Relaxed structures: Ta2WSi6

In Ta2WSi6, every Ta atom was replaced by Ti, Co or Zr. Each began in the structure of Ta2WSi6, and the atoms and the lattice relaxed within its symmetry.

Co2WSi6 (C222), unstable to distortion according to a learned potential, relaxed in PBEsol:
{"group": "C222", "cell": {"a": 4.471, "b": 7.552, "c": 6.593}, "sites": [["Co", "4k", 0.25, 0.25, 0.7029], ["Si", "4g", 0, 0.3356, 0], ["Si", "8l", 0.2488, 0.0869, 0.3447], ["W", "2a", 0, 0, 0]]}

Zr2WSi6 (C222), relaxed in HSE06:
{"group": "C222", "cell": {"a": 4.845, "b": 8.479, "c": 6.672}, "sites": [["Si", "4g", 0, 0.3362, 0], ["Si", "8l", 0.2351, 0.4228, 0.324], ["W", "2a", 0, 0, 0], ["Zr", "4k", 0.25, 0.25, 0.6655]]}

Zr2WSi6 (C222), held on the lattice of Ta2WSi6, relaxed in r2SCAN:
{"group": "C222", "cell": {"a": 4.708, "b": 8.239, "c": 6.518}, "sites": [["Si", "4g", 0, 0.3375, 0], ["Si", "8l", 0.2365, 0.4231, 0.326], ["W", "2a", 0, 0, 0], ["Zr", "4k", 0.25, 0.25, 0.6655]]}

Zr2WSi6 (C222), held on the lattice of Ta2WSi6, relaxed in PBEsol:
{"group": "C222", "cell": {"a": 4.697, "b": 8.21, "c": 6.518}, "sites": [["Si", "4g", 0, 0.3366, 0], ["Si", "8l", 0.238, 0.4223, 0.3266], ["W", "2a", 0, 0, 0], ["Zr", "4k", 0.25, 0.25, 0.6655]]}
